Relaxed surfaces of V2OsB2 (Pmmn)

Miller indices refer to the conventional cell with roughly a = 3.0 Å, b = 3.0 Å, c = 11.3 Å. A slab's termination, or an adsorbate's site, needn't be the most stable one. Unless it was free, the lattice is the bulk crystal's, which may come from another functional.

A (001) slab with N added as an adsorbate (B16NOs8V16), relaxed in RPBE with the first 24 atoms held:
41
Lattice="0 6.0706 0 -5.9501 -3.0353 0 0 0 24.154" pbc="T T F"
Os -5.206 -0.759 6.14
Os -2.231 -0.759 6.14
Os -5.206 2.276 6.14
Os -2.231 2.276 6.14
V -3.719 0.759 7.553
V -0.744 0.759 7.553
V -3.719 3.794 7.553
V -0.744 3.794 7.553
B -5.206 -0.759 8.339
B -2.231 -0.759 8.339
B -5.206 2.276 8.339
B -2.231 2.276 8.339
B -3.719 -0.759 9.306
B -3.719 2.276 9.306
B -0.744 2.276 9.306
B -0.744 5.312 9.306
V -5.206 -2.276 9.996
V -5.206 0.759 9.996
V -2.231 0.759 9.996
V -2.231 3.794 9.996
V -3.719 -0.759 11.658
V -3.719 2.276 11.658
V -0.744 2.276 11.658
V -0.744 5.312 11.658
B -5.206 0.759 12.344
B -2.227 0.759 12.345
B -2.235 3.794 12.345
B -5.206 -2.276 12.357
B -3.715 0.759 13.311
B -0.755 0.759 13.331
B -3.707 3.794 13.331
B -0.748 3.794 13.311
V -2.231 -0.759 14.093
V -5.206 -0.741 14.055
V -5.206 2.258 14.055
V -2.231 2.276 14.093
Os -3.693 0.759 15.509
Os -0.769 3.794 15.509
Os -0.672 0.759 15.618
Os -3.791 3.794 15.618
N -5.206 -2.276 16.873

A (001) slab with N added as an adsorbate (B16NOs8V16), relaxed in RPBE with the first 24 atoms held:
41
Lattice="0 6.0706 0 -5.9501 -3.0353 0 0 0 24.154" pbc="T T F"
Os -5.206 -0.759 6.14
Os -2.231 -0.759 6.14
Os -5.206 2.276 6.14
Os -2.231 2.276 6.14
V -3.719 0.759 7.553
V -0.744 0.759 7.553
V -3.719 3.794 7.553
V -0.744 3.794 7.553
B -5.206 -0.759 8.339
B -2.231 -0.759 8.339
B -5.206 2.276 8.339
B -2.231 2.276 8.339
B -3.719 -0.759 9.306
B -3.719 2.276 9.306
B -0.744 2.276 9.306
B -0.744 5.312 9.306
V -5.206 -2.276 9.996
V -5.206 0.759 9.996
V -2.231 0.759 9.996
V -2.231 3.794 9.996
V -3.719 -0.759 11.658
V -3.719 2.276 11.658
V -0.744 2.276 11.658
V -0.744 5.312 11.658
B -2.231 0.775 12.34
B -2.231 3.778 12.34
B -5.206 -2.276 12.359
B -5.206 0.759 12.359
B -3.728 0.771 13.327
B -0.735 0.771 13.327
B -3.728 3.782 13.327
B -0.735 3.782 13.327
V -2.231 -0.759 13.939
V -5.216 -0.759 14.113
V -5.196 2.276 14.113
V -2.231 2.277 14.097
Os -3.614 0.643 15.557
Os -0.848 0.643 15.557
Os -3.615 3.91 15.557
Os -0.849 3.911 15.558
N -2.231 -0.759 16.458

A (001) slab with SH added as an adsorbate (B16HOs8SV16), relaxed in RPBE with the first 24 atoms held:
42
Lattice="0 6.0706 0 -5.9501 -3.0353 0 0 0 24.154" pbc="T T F"
Os -5.206 -0.759 6.14
Os -2.231 -0.759 6.14
Os -5.206 2.276 6.14
Os -2.231 2.276 6.14
V -3.719 0.759 7.553
V -0.744 0.759 7.553
V -3.719 3.794 7.553
V -0.744 3.794 7.553
B -5.206 -0.759 8.339
B -2.231 -0.759 8.339
B -5.206 2.276 8.339
B -2.231 2.276 8.339
B -3.719 -0.759 9.306
B -3.719 2.276 9.306
B -0.744 2.276 9.306
B -0.744 5.312 9.306
V -5.206 -2.276 9.996
V -5.206 0.759 9.996
V -2.231 0.759 9.996
V -2.231 3.794 9.996
V -3.719 -0.759 11.658
V -3.719 2.276 11.658
V -0.744 2.276 11.658
V -0.744 5.312 11.658
B -2.231 0.768 12.344
B -2.231 3.785 12.344
B -5.206 -2.276 12.357
B -5.206 0.759 12.357
B -3.725 0.769 13.321
B -0.737 0.769 13.321
B -3.725 3.784 13.321
B -0.737 3.784 13.321
V -2.231 -0.759 13.999
V -5.222 -0.759 14.128
V -5.19 2.277 14.128
V -2.231 2.277 14.098
Os -0.809 0.696 15.55
Os -0.809 3.858 15.55
Os -3.653 0.696 15.55
Os -3.653 3.858 15.55
S -2.23 -0.759 17.017
H -2.231 -0.759 18.407

A (001) slab with SH added as an adsorbate (B16HOs8SV16), relaxed in RPBE with the first 24 atoms held:
42
Lattice="0 6.0706 0 -5.9501 -3.0353 0 0 0 24.154" pbc="T T F"
Os -5.206 -0.759 6.14
Os -2.231 -0.759 6.14
Os -5.206 2.276 6.14
Os -2.231 2.276 6.14
V -3.719 0.759 7.553
V -0.744 0.759 7.553
V -3.719 3.794 7.553
V -0.744 3.794 7.553
B -5.206 -0.759 8.339
B -2.231 -0.759 8.339
B -5.206 2.276 8.339
B -2.231 2.276 8.339
B -3.719 -0.759 9.306
B -3.719 2.276 9.306
B -0.744 2.276 9.306
B -0.744 5.312 9.306
V -5.206 -2.276 9.996
V -5.206 0.759 9.996
V -2.231 0.759 9.996
V -2.231 3.794 9.996
V -3.719 -0.759 11.658
V -3.719 2.276 11.658
V -0.744 2.276 11.658
V -0.744 5.312 11.658
B -2.231 0.76 12.348
B -5.207 -2.277 12.35
B -5.205 0.759 12.35
B -2.231 3.794 12.352
B -3.718 0.758 13.319
B -0.744 0.758 13.319
B -3.73 3.794 13.316
B -0.732 3.794 13.316
V -5.209 -0.761 14.119
V -2.231 -0.764 14.075
V -5.203 2.275 14.119
V -2.231 2.283 14.08
Os -3.707 0.758 15.517
Os -0.755 0.758 15.517
Os -3.658 3.801 15.568
Os -0.805 3.801 15.568
S -2.231 3.752 17.549
H -2.231 -1.024 17.995
